Relaxed structures from a DFT study of an O vacancy holding one H in amorphous In-Ga-Zn oxide (In:Ga:Zn = 5:1:3)

They can include metastable forms and reference structures, such as a clean host or a free molecule. Learned potentials proposed many of the starting structures, and made any amorphous part.

A periodic cell (Ga8HIn40O95Zn24, charge +1), relaxed in HSE06:
168
Lattice="12.9703 0 0 0 12.9703 0 0 0 12.9703" pbc="T T T"
In 3.702 5.007 0.08
Ga 4.823 8.3 0.072
O 11.721 9.677 0.083
O 7.699 0.925 0.238
O 10.875 3.41 0.191
O 3.363 2.881 0.267
O 3.453 9.452 0.365
O 12.847 12.143 0.581
In 6.273 2.769 0.727
O 5.525 11.998 0.736
In 9.242 2.198 0.804
O 5.737 4.826 0.829
Zn 0.884 0.725 0.904
O 9.081 11.178 0.883
O 0.914 7.786 0.995
O 9.754 8.071 1.266
In 10.94 12.114 1.271
O 0.799 2.607 1.522
In 7.422 12.244 1.522
In 7.201 6.183 1.552
O 5.7 7.761 1.65
Zn 12.14 3.668 1.718
O 12.26 5.645 1.728
O 9.189 5.439 1.817
In 12.742 9.39 1.903
O 10.423 0.96 1.951
O 2.529 0.443 2.166
O 3.137 5.046 2.169
Zn 3.017 9.403 2.242
O 5.114 1.881 2.269
In 2.907 2.732 2.319
O 7.82 2.892 2.291
In 4.433 12.57 2.347
In 9.22 9.688 2.421
O 1.404 10.386 2.524
In 1.209 6.356 2.572
In 10.6 6.796 2.759
O 11.112 10.617 2.814
O 7.363 10.468 2.947
In 4.611 6.188 3.247
O 2.83 7.62 3.186
Zn 5.83 9.243 3.188
O 4.32 10.562 3.26
O 7.832 0.195 3.353
O 11.104 3.288 3.384
O 12.374 7.855 3.395
In 9.079 4.122 3.487
In 1.435 12.153 3.453
O 6.705 5.769 3.559
Zn 11.233 1.384 3.704
In 6.66 1.853 3.807
O 9.166 8.155 3.817
O 12.559 12.896 3.77
O 0.895 4.871 4.005
O 5.101 0.044 4.258
O 2.816 2.754 4.394
Zn 12.051 4.537 4.537
O 10.185 5.631 4.506
O 5.225 7.905 4.539
In 7.86 11.736 4.788
In 11.555 11.507 4.933
O 8.266 3.002 4.978
Ga 2.248 4.381 5.137
Zn 6.889 7.003 5.141
O 3.721 5.539 5.169
In 3.098 7.844 5.235
Ga 12.672 8.303 5.19
O 0.132 10.084 5.199
O 2.526 12.3 5.191
O 9.661 10.704 5.315
In 4.561 11.21 5.362
In 3.797 1.231 5.472
Ga 9.466 8.858 5.463
O 10.82 0.869 5.591
O 5.735 2.293 5.656
O 6.528 10.498 5.695
O 1.069 7.261 5.757
O 11.024 8.065 6.092
O 3.172 9.782 6.109
Zn 9.283 1.883 6.274
Zn 6.964 3.801 6.253
O 11.925 4.866 6.397
O 8.018 8.159 6.409
O 8.177 0.053 6.495
In 10.358 6.13 6.571
In 1.497 11.046 6.586
O 6.622 5.654 6.655
O 1.704 4.377 6.947
O 12.618 11.942 6.94
Zn 12.156 0.856 6.963
O 4.98 12.626 6.963
O 2.86 1.369 7.242
O 3.372 7.271 7.242
Ga 7.107 9.636 7.235
In 6.51 1.045 7.269
In 4.607 5.677 7.271
O 7.86 2.637 7.586
In 1.388 6.526 7.747
Zn 9.252 12.145 7.826
In 12.624 3.786 7.932
O 10.602 2.776 7.977
Zn 2.766 3.085 8.021
O 4.582 3.792 8.006
O 8.626 10.372 8.095
O 0.244 1.869 8.174
O 9.293 5.486 8.165
In 3.456 9.178 8.158
O 5.588 9.519 8.164
O 1.245 8.634 8.286
H 10.752 1.906 8.386
O 2.663 11.331 8.396
In 7.385 6.226 8.63
In 3.841 0.168 8.657
O 10.68 0.029 8.751
Zn 12.182 11.693 8.809
O 12.808 5.519 9.035
O 5.389 6.747 9.09
O 11.081 7.686 9.098
O 5.79 1.171 9.243
In 8.916 3.419 9.239
O 2.469 5.601 9.424
In 9.659 9.114 9.386
O 7.833 7.994 9.609
In 5.337 3.201 9.819
O 7.151 4.421 9.815
Zn 10.934 5.966 9.823
In 12.899 8.553 9.85
O 3.011 1.851 9.851
Zn 5.656 8.665 9.886
O 11.539 10.215 9.872
In 0.86 1.408 10.127
O 3.682 9.206 10.199
O 0.561 12.284 10.167
O 8.815 1.509 10.254
Zn 4.008 6.285 10.368
Ga 10.538 0.776 10.534
In 2.473 10.925 10.491
O 10.227 4.389 10.622
Ga 1.075 5.308 10.595
O 0.365 3.446 10.762
O 3.992 12.265 11.008
In 7.107 0.749 11.092
O 4.782 4.644 11.204
O 0.639 7.095 11.157
O 7.208 11.695 11.192
Zn 11.466 2.946 11.288
O 1.03 9.788 11.355
O 9.305 9.252 11.512
Zn 7.703 8.114 11.593
Zn 6.693 4.923 11.747
In 12.427 11.199 11.702
O 10.527 12.301 11.746
In 3.625 1.26 11.835
O 5.583 2.011 11.773
O 6.017 9.089 11.85
Zn 5.479 11.105 11.925
Zn 8.922 11.173 11.857
O 1.562 1.177 12.105
O 10.96 6.674 12.08
O 3.779 6.983 12.242
Zn 2.037 8.298 12.355
O 1.57 5.072 12.459
O 7.8 6.418 12.461
Zn 1.327 3.159 12.641
O 8.038 3.618 12.585
In 9.604 5.103 12.62
Ga 10.512 8.383 12.617
Zn 12.842 6.424 12.909

A periodic cell (Ga8HIn40O95Zn24, charge +1), relaxed in r2SCAN:
168
Lattice="12.9703 0 0 0 12.9703 0 0 0 12.9703" pbc="T T T"
Ga 4.858 8.273 0.042
O 11.67 9.618 0.033
O 7.794 0.946 0.241
O 10.893 3.407 0.219
In 3.673 4.999 0.173
O 3.372 2.862 0.332
O 3.506 9.466 0.297
O 12.826 12.032 0.621
O 5.405 12.16 0.661
In 6.215 2.923 0.813
O 9.075 11.224 0.847
In 9.214 2.279 0.935
O 0.956 7.796 0.945
Zn 0.845 0.625 1.056
O 9.62 8.039 1.201
O 5.602 4.984 1.27
In 10.917 12.192 1.331
In 7.316 6.308 1.528
In 7.364 12.274 1.454
O 0.742 2.543 1.601
O 5.821 7.853 1.598
O 12.271 5.675 1.721
Zn 12.123 3.695 1.81
O 9.267 5.446 1.802
In 12.776 9.475 1.794
O 10.488 1.068 1.987
O 3.016 4.95 2.242
Zn 3.073 9.375 2.183
O 2.509 0.404 2.269
O 5.078 1.896 2.321
O 7.756 2.966 2.345
In 2.874 2.662 2.393
In 9.195 9.726 2.35
In 4.43 12.558 2.438
O 1.474 10.357 2.51
In 1.234 6.374 2.582
In 10.607 6.847 2.757
O 11.086 10.644 2.806
O 7.31 10.506 2.891
O 2.97 7.568 3.065
In 4.72 6.016 3.172
Zn 5.842 9.221 3.187
O 7.808 0.23 3.293
O 12.346 7.973 3.292
O 4.321 10.531 3.294
O 11.064 3.423 3.503
O 12.561 0.001 3.635
In 8.903 4.33 3.601
O 7.004 5.762 3.599
In 1.41 12.068 3.566
Zn 11.3 1.523 3.724
O 9.142 8.214 3.771
In 6.617 1.856 3.859
O 0.844 4.894 4.045
O 5.125 0.029 4.351
O 2.758 2.678 4.475
O 5.308 7.793 4.479
Zn 11.978 4.771 4.608
O 10.187 5.764 4.628
In 7.766 11.77 4.744
In 11.477 11.706 4.929
O 8.181 3.025 4.99
Ga 12.694 8.534 5.035
Ga 2.244 4.343 5.097
O 3.757 5.468 5.12
Zn 7.01 6.989 5.14
In 3.197 7.828 5.138
O 0.16 10.327 5.104
O 9.596 10.806 5.316
O 2.539 12.357 5.287
Ga 9.474 8.969 5.391
In 4.543 11.202 5.431
O 10.701 0.759 5.473
O 1.109 7.448 5.466
In 3.735 1.246 5.681
O 5.675 2.299 5.725
O 6.51 10.447 5.702
O 11.093 8.323 6.025
O 3.129 9.756 6.092
Zn 9.271 1.936 6.203
Zn 6.903 3.794 6.317
O 8.122 8.13 6.399
O 8.104 0.047 6.474
O 12.202 5.471 6.472
O 6.6 5.667 6.649
In 10.397 6.453 6.745
In 1.452 11.143 6.653
O 1.637 4.338 6.904
O 12.58 12.107 6.978
O 4.891 12.678 7.028
Zn 11.596 0.893 7.227
O 3.194 7.125 7.203
Ga 7.081 9.545 7.234
In 6.498 1.055 7.332
In 4.575 5.637 7.263
In 1.078 6.505 7.383
O 2.783 1.522 7.509
O 7.887 2.615 7.564
O 10.724 2.774 7.572
In 12.556 3.819 7.691
Zn 9.156 12.076 7.756
O 4.715 3.743 8.029
O 9.305 5.42 8.123
In 3.326 9.058 8.106
O 5.513 9.344 8.087
O 8.558 10.321 8.111
O 1.111 8.533 8.154
Zn 2.8 3.315 8.284
O 2.649 11.287 8.424
O 0.019 1.855 8.538
In 7.373 6.124 8.624
O 10.605 12.843 8.742
In 3.853 0.173 8.802
Zn 12.191 11.616 8.798
O 11.069 7.543 8.886
H 12.19 1.94 9.113
In 9.088 3.371 9.082
O 12.877 5.35 9.09
O 5.335 6.647 9.124
O 5.842 1.128 9.328
In 9.674 9.041 9.317
O 7.842 7.922 9.535
O 2.629 4.984 9.556
O 7.227 4.314 9.775
Zn 11.028 5.895 9.85
In 12.914 8.443 9.834
Zn 5.53 8.561 9.847
O 11.555 10.097 9.823
In 5.316 3.143 9.932
O 3.186 1.823 10.116
O 8.839 1.519 10.206
O 3.562 9.052 10.153
O 0.563 12.241 10.187
In 1.112 1.315 10.335
Zn 4.014 6.075 10.41
Ga 10.519 0.747 10.474
In 2.47 10.845 10.52
O 10.287 4.31 10.607
Ga 1.123 5.114 10.607
O 0.411 3.259 10.982
O 4.027 12.166 10.974
In 7.175 0.769 11.144
O 0.744 6.974 11.075
O 7.214 11.692 11.266
Zn 11.47 2.847 11.356
O 4.966 4.617 11.407
O 9.297 9.227 11.44
O 0.998 9.703 11.352
Zn 7.676 8.117 11.497
Zn 6.877 4.938 11.604
In 12.4 11.151 11.699
O 10.542 12.276 11.69
O 5.988 9.067 11.75
Zn 8.951 11.15 11.825
O 5.638 2.003 11.891
Zn 5.481 11.069 11.922
O 11.012 6.665 11.99
In 3.766 1.089 12.097
O 3.785 6.943 12.237
O 1.698 0.947 12.306
Zn 2.087 8.236 12.303
O 7.844 6.437 12.407
O 1.562 5.032 12.525
In 9.672 5.094 12.614
Ga 10.459 8.334 12.582
O 7.995 3.706 12.688
Zn 1.343 3.089 12.778
Zn 12.916 6.397 12.887

A periodic cell (Ga8HIn40O95Zn24, charge +1), relaxed in HSE06:
168
Lattice="12.9703 0 0 0 12.9703 0 0 0 12.9703" pbc="T T T"
In 3.739 5 0.096
Ga 4.834 8.285 0.062
O 11.732 9.621 0.082
O 7.727 0.925 0.233
O 10.903 3.397 0.196
O 3.4 2.88 0.299
O 3.462 9.436 0.36
O 12.826 12.133 0.595
In 6.297 2.78 0.748
O 5.505 12.035 0.729
In 9.252 2.203 0.813
O 5.76 4.829 0.846
O 9.142 11.229 0.911
Zn 0.901 0.685 0.989
O 0.934 7.767 0.997
O 9.721 8.049 1.253
In 7.223 6.194 1.546
In 11.004 12.138 1.47
In 7.425 12.245 1.498
O 0.811 2.588 1.569
O 5.717 7.765 1.642
O 12.267 5.645 1.745
Zn 12.15 3.665 1.752
O 9.206 5.431 1.821
In 12.744 9.366 1.904
O 10.431 1.013 1.98
O 2.532 0.42 2.233
O 3.161 5.03 2.191
Zn 3.022 9.392 2.235
O 5.116 1.879 2.28
O 7.823 2.888 2.3
In 2.94 2.709 2.352
In 9.208 9.686 2.391
In 4.439 12.554 2.385
O 1.403 10.357 2.547
In 1.232 6.354 2.582
In 10.591 6.809 2.768
O 7.349 10.468 2.924
O 11.107 10.547 2.858
O 2.856 7.613 3.189
Zn 5.827 9.233 3.191
O 7.789 0.194 3.338
In 4.62 6.174 3.27
O 4.312 10.549 3.281
O 12.374 7.858 3.411
O 11.124 3.336 3.452
In 9.065 4.136 3.5
In 1.409 12.118 3.492
O 6.72 5.771 3.557
O 12.498 12.86 3.617
Zn 11.244 1.43 3.725
In 6.635 1.853 3.824
O 9.147 8.166 3.803
O 0.909 4.869 4.003
O 5.076 0.043 4.299
O 2.812 2.728 4.423
Zn 12.042 4.674 4.543
O 10.151 5.656 4.537
O 5.23 7.895 4.555
In 7.829 11.748 4.78
O 8.218 3.007 4.963
In 11.518 11.617 5.009
Ga 2.25 4.356 5.135
Zn 6.916 6.995 5.132
O 3.717 5.514 5.194
In 3.101 7.872 5.243
Ga 12.675 8.378 5.193
O 0.106 10.179 5.246
O 2.502 12.34 5.219
O 9.622 10.745 5.331
Ga 9.45 8.909 5.432
In 4.543 11.209 5.387
O 10.691 0.711 5.478
In 3.749 1.225 5.561
O 5.695 2.296 5.676
O 1.086 7.339 5.737
O 6.509 10.503 5.711
O 11.016 8.168 6.083
O 3.13 9.811 6.133
Zn 9.263 1.927 6.247
Zn 6.928 3.804 6.254
O 12.107 5.275 6.369
O 8.031 8.148 6.384
O 8.122 0.05 6.502
In 10.34 6.252 6.591
In 1.467 11.151 6.629
O 6.633 5.661 6.66
O 1.628 4.288 6.932
O 12.605 12.101 6.978
O 4.904 12.668 6.977
Zn 11.594 0.883 7.205
O 3.335 7.243 7.249
Ga 7.077 9.584 7.229
In 6.485 1.052 7.278
O 2.768 1.417 7.346
In 4.625 5.694 7.271
O 7.832 2.644 7.575
O 10.674 2.756 7.615
In 12.518 3.833 7.713
In 1.328 6.477 7.709
Zn 9.146 12.073 7.808
O 4.625 3.801 8.019
Zn 2.802 3.169 8.112
O 9.315 5.461 8.136
O 5.547 9.459 8.143
O 8.58 10.305 8.114
In 3.391 9.156 8.164
O 1.225 8.551 8.314
O 2.629 11.333 8.436
O 12.966 1.871 8.485
In 3.826 0.174 8.714
In 7.402 6.166 8.656
O 10.618 12.859 8.725
Zn 12.209 11.644 8.817
H 12.155 1.938 9.037
In 9.065 3.373 9.097
O 12.82 5.379 9.072
O 5.395 6.706 9.107
O 11.092 7.635 9.069
O 5.798 1.153 9.259
O 2.477 5.466 9.394
In 9.669 9.073 9.382
O 7.849 7.947 9.603
In 5.43 3.195 9.817
O 7.249 4.367 9.813
Zn 10.985 5.927 9.838
O 3.065 1.844 9.944
In 12.9 8.511 9.883
Zn 5.62 8.622 9.874
O 11.554 10.166 9.869
O 8.822 1.504 10.185
O 3.657 9.177 10.2
O 0.558 12.269 10.211
In 1.022 1.341 10.31
Zn 3.996 6.208 10.356
Ga 10.518 0.753 10.452
In 2.477 10.9 10.54
O 10.271 4.331 10.588
Ga 1.096 5.217 10.605
O 0.43 3.336 10.922
O 4.023 12.237 10.993
In 7.159 0.745 11.094
O 0.657 7.026 11.142
O 4.836 4.619 11.211
O 7.241 11.691 11.235
Zn 11.484 2.903 11.305
O 1.021 9.761 11.379
O 9.313 9.238 11.51
Zn 7.703 8.105 11.577
Zn 6.746 4.908 11.728
In 12.392 11.178 11.732
O 10.539 12.3 11.662
O 5.645 2.013 11.791
O 6.015 9.078 11.829
In 3.733 1.221 11.919
Zn 5.505 11.094 11.925
Zn 8.973 11.172 11.88
O 10.977 6.646 12.068
O 1.701 1.048 12.239
O 3.796 6.964 12.224
Zn 2.052 8.264 12.35
O 1.615 5.063 12.48
O 7.825 6.411 12.452
O 8.068 3.617 12.601
In 9.628 5.08 12.607
Ga 10.507 8.348 12.614
Zn 1.375 3.141 12.728
Zn 12.873 6.394 12.914

A periodic cell (Ga8HIn40O95Zn24, charge +1), relaxed in r2SCAN:
168
Lattice="12.9703 0 0 0 12.9703 0 0 0 12.9703" pbc="T T T"
In 3.712 4.889 0.062
O 3.343 9.489 0.103
O 7.707 1.008 0.246
O 3.69 2.735 0.422
O 10.697 3.512 0.376
O 12.775 12.2 0.561
O 5.49 12.023 0.705
In 6.108 2.834 0.831
Zn 0.922 0.693 0.876
O 9.197 11.309 0.94
In 9.13 2.294 0.983
O 0.77 7.69 0.966
O 0.702 2.644 1.329
O 9.814 8.149 1.296
O 5.499 4.958 1.362
In 7.415 12.3 1.455
In 7.205 6.243 1.635
O 5.708 7.857 1.574
In 11.029 12.288 1.607
In 12.682 9.414 1.819
Zn 12.054 3.712 1.883
O 9.221 5.562 1.89
O 12.158 5.689 1.88
O 10.502 1.194 2.039
O 2.808 4.981 2.039
Zn 3.024 9.436 2.127
O 2.493 0.436 2.183
In 2.688 2.742 2.268
O 1.402 10.403 2.322
O 5.258 1.69 2.396
O 7.76 3.061 2.392
In 9.223 9.767 2.422
In 4.459 12.593 2.41
In 1.11 6.384 2.671
O 7.304 10.5 2.835
In 10.609 6.88 2.909
O 11.122 10.623 2.909
In 4.55 6.084 3.017
O 2.87 7.633 2.986
Zn 5.834 9.231 3.151
O 4.286 10.526 3.193
O 7.993 0.214 3.257
O 12.39 7.997 3.39
In 1.364 12.069 3.451
O 11.097 3.458 3.614
O 12.479 12.94 3.567
In 8.944 4.396 3.699
O 7.1 5.735 3.68
Zn 11.24 1.564 3.824
O 9.181 8.266 3.848
In 6.819 1.842 3.869
O 0.835 4.808 4.059
O 2.818 2.681 4.342
O 5.282 7.796 4.373
O 5.303 12.829 4.355
In 7.673 11.733 4.659
Zn 12.042 4.693 4.835
O 10.312 5.78 4.779
O 3.772 5.529 4.894
Ga 2.336 4.364 5.006
In 11.526 11.72 5.033
O 8.312 2.997 5.059
In 3.204 7.846 5.078
Ga 12.752 8.566 5.14
O 2.607 12.333 5.082
Zn 6.869 6.91 5.201
O 0.222 10.366 5.153
In 3.869 1.184 5.385
In 4.584 11.109 5.41
O 1.118 7.384 5.484
Ga 9.464 8.917 5.512
O 6.532 10.267 5.548
O 9.605 10.807 5.458
O 10.842 0.807 5.597
O 5.746 2.222 5.687
O 11.13 8.332 6.11
O 3.103 9.794 6.084
O 8.08 0.07 6.27
Zn 9.317 1.831 6.324
Zn 6.979 3.735 6.338
O 8.055 8.044 6.438
O 6.447 5.54 6.657
In 1.606 11.304 6.661
O 2.131 4.481 6.842
O 12.348 5.247 6.759
In 10.602 6.421 6.907
O 12.711 12.181 6.995
O 3.362 7.221 7.057
O 5.172 12.308 7.128
O 3.043 1.042 7.236
Ga 7.003 9.489 7.166
In 6.505 0.955 7.297
Zn 11.908 1.053 7.282
Zn 9.13 11.846 7.334
In 4.385 5.493 7.351
In 1.278 6.432 7.44
O 7.912 2.515 7.616
Zn 2.626 2.807 7.786
O 0.609 2.064 8.019
O 10.762 2.638 7.951
O 9.264 5.364 8.048
O 4.462 3.578 8.054
O 1.12 8.484 8.132
In 3.291 9.05 8.109
O 5.468 9.383 8.075
O 8.447 10.249 8.08
In 12.454 3.764 8.341
O 10.399 12.734 8.414
In 7.364 6.093 8.538
O 2.613 11.197 8.596
Zn 11.978 11.504 8.597
In 4.011 12.877 8.778
O 10.99 7.587 8.898
In 9.084 3.398 9.126
O 5.379 6.588 9.057
O 5.944 1.08 9.312
O 2.487 5.857 9.255
In 9.561 9.055 9.344
O 12.737 5.489 9.412
O 7.781 7.865 9.625
O 7.192 4.273 9.738
In 5.294 3.119 9.85
Zn 5.692 8.489 9.753
In 12.923 8.612 9.787
O 11.432 10.131 9.777
O 3.159 1.614 9.887
In 1.054 1.261 9.971
Ga 10.505 0.391 10.143
Zn 10.931 6.092 10.085
O 3.673 8.75 10.138
O 12.461 12.877 10.069
O 9.185 1.643 10.414
Zn 4.001 6.342 10.394
Ga 1.222 5.603 10.548
O 12.933 2.894 10.624
O 10.067 4.501 10.714
In 2.896 10.484 10.936
O 4.156 12.113 11.021
In 7.317 0.894 11.087
O 0.933 10.114 11.069
O 0.695 7.272 11.241
O 7.343 11.812 11.183
O 4.897 4.695 11.252
O 9.216 9.292 11.486
Zn 11.524 3.556 11.617
Zn 6.802 4.935 11.553
Zn 7.649 8.123 11.593
In 12.329 11.34 11.668
O 10.447 12.339 11.654
O 5.651 2.021 11.76
O 5.977 9.139 11.763
In 3.745 1.136 11.922
O 1.983 4.63 11.878
Zn 5.712 11.158 11.921
Zn 8.96 11.192 11.938
O 10.803 6.801 12.016
O 1.664 1.052 12.068
H 12.575 4.867 12.259
O 3.744 6.932 12.341
Zn 1.106 3.04 12.388
O 7.677 6.462 12.509
Zn 2.008 8.053 12.486
Ga 10.45 8.502 12.611
O 7.823 3.756 12.749
In 9.475 5.203 12.741
O 11.762 9.701 12.929
Zn 12.581 6.365 12.962
Ga 4.817 8.318 12.967

A periodic cell (Ga8HIn40O95Zn24, charge +1), relaxed in HSE06:
168
Lattice="12.9703 0 0 0 12.9703 0 0 0 12.9703" pbc="T T T"
Ga 4.834 8.3 0.008
O 11.734 9.603 0.03
In 3.723 4.973 0.062
O 7.637 1.01 0.273
O 3.475 9.478 0.291
O 3.694 2.808 0.402
O 10.636 3.443 0.383
O 12.792 12.187 0.521
In 6.063 2.849 0.814
O 5.519 11.968 0.776
Zn 0.884 0.738 0.853
O 9.223 11.337 0.904
In 9.076 2.26 1.027
O 0.878 7.74 0.966
O 9.704 8.095 1.274
O 5.492 5.011 1.382
O 0.727 2.629 1.55
O 5.816 7.879 1.548
In 7.437 12.268 1.469
In 7.229 6.261 1.61
In 11.074 12.27 1.611
O 12.224 5.683 1.763
Zn 11.999 3.703 1.867
O 9.235 5.531 1.895
In 12.74 9.397 1.85
O 2.839 4.98 2.048
O 2.513 0.42 2.11
O 10.434 1.129 2.072
Zn 3.075 9.43 2.177
In 2.801 2.71 2.287
O 5.154 1.786 2.396
O 7.715 3.053 2.405
In 9.261 9.766 2.371
O 1.432 10.382 2.403
In 4.455 12.593 2.395
In 1.183 6.373 2.613
In 10.6 6.876 2.863
O 7.395 10.508 2.893
O 11.153 10.587 2.858
O 2.937 7.583 3.021
In 4.593 6.037 3.101
Zn 5.881 9.237 3.092
O 7.904 0.223 3.291
O 4.352 10.527 3.263
O 12.384 7.941 3.373
In 1.383 12.118 3.396
O 12.48 12.92 3.534
O 11.093 3.466 3.618
In 8.927 4.387 3.682
O 7.114 5.753 3.667
Zn 11.239 1.56 3.819
O 9.248 8.293 3.833
In 6.741 1.856 3.857
O 0.845 4.919 4.092
O 2.793 2.693 4.348
O 5.229 12.927 4.316
O 5.324 7.789 4.37
In 7.838 11.759 4.722
Zn 12.033 4.794 4.759
O 10.3 5.795 4.75
O 8.307 2.998 5.036
Ga 2.296 4.341 5.05
O 3.798 5.447 4.995
In 3.258 7.937 5.05
O 2.584 12.364 5.046
Ga 12.748 8.552 5.109
O 0.215 10.341 5.12
In 11.589 11.745 5.062
Zn 6.962 6.977 5.17
In 3.855 1.216 5.398
O 9.692 10.841 5.448
In 4.66 11.168 5.384
O 1.19 7.478 5.465
Ga 9.526 8.973 5.478
O 10.872 0.79 5.596
O 6.62 10.399 5.643
O 5.746 2.262 5.69
O 11.152 8.338 6.117
O 3.185 9.831 6.052
Zn 9.353 1.919 6.319
Zn 6.994 3.772 6.301
O 8.183 0.066 6.406
O 8.131 8.113 6.417
In 1.602 11.282 6.549
O 6.542 5.607 6.656
O 12.343 5.463 6.76
O 1.848 4.4 6.856
In 10.528 6.472 6.889
O 3.417 7.262 7.019
O 12.724 12.118 6.993
O 5.094 12.467 7.046
O 2.96 1.203 7.187
Ga 7.13 9.556 7.223
In 6.538 0.98 7.279
Zn 11.868 1.005 7.334
In 4.52 5.589 7.252
In 1.369 6.515 7.345
Zn 9.304 11.946 7.511
O 7.845 2.581 7.617
O 10.664 2.75 7.73
Zn 2.602 2.898 7.936
In 12.451 3.791 7.961
O 4.397 3.761 8.111
O 9.262 5.412 8.064
In 3.387 9.105 8.06
O 5.571 9.41 8.08
O 8.629 10.273 8.107
O 0.465 2.019 8.17
O 1.178 8.511 8.152
O 2.684 11.285 8.391
In 7.371 6.166 8.57
O 10.664 12.798 8.585
In 3.922 0.096 8.686
Zn 12.213 11.516 8.74
O 11.11 7.469 8.967
In 9.054 3.411 9.102
O 5.364 6.695 9.065
O 2.367 5.93 9.21
O 5.817 1.143 9.251
In 9.694 9.007 9.363
O 7.902 7.884 9.588
O 7.193 4.356 9.728
O 12.621 4.788 9.745
O 2.946 1.719 9.821
In 5.373 3.201 9.805
In 0.011 8.473 9.807
Zn 5.568 8.617 9.821
O 11.562 10.036 9.789
In 0.837 1.223 10.083
Zn 10.969 5.939 10.104
O 3.601 9.111 10.099
O 0.568 12.133 10.158
Ga 10.43 0.602 10.274
O 8.883 1.573 10.284
Zn 3.972 6.268 10.338
Ga 1.19 5.466 10.502
In 2.483 10.861 10.49
O 11.839 1.727 10.615
O 10.001 4.405 10.745
O 3.945 12.255 11.046
In 7.144 0.821 11.118
O 4.906 4.716 11.244
O 0.549 7.033 11.247
O 1.017 9.716 11.331
O 7.214 11.766 11.295
Zn 11.493 3.351 11.505
Zn 7.653 8.128 11.536
O 9.26 9.274 11.477
O 10.535 12.213 11.485
Zn 6.805 4.97 11.57
O 5.576 2.053 11.715
O 5.97 9.102 11.732
In 12.369 11.15 11.699
In 3.595 1.331 11.815
O 2.056 4.577 11.815
Zn 5.465 11.15 11.949
Zn 8.945 11.205 11.884
O 1.504 1.415 12.091
O 10.824 6.702 12.061
O 3.726 6.977 12.242
H 12.653 4.275 12.31
Zn 2.027 8.305 12.407
O 7.73 6.464 12.49
Ga 10.416 8.419 12.62
Zn 1.02 3.264 12.695
In 9.47 5.122 12.743
O 7.754 3.762 12.783
Zn 12.62 6.494 12.963
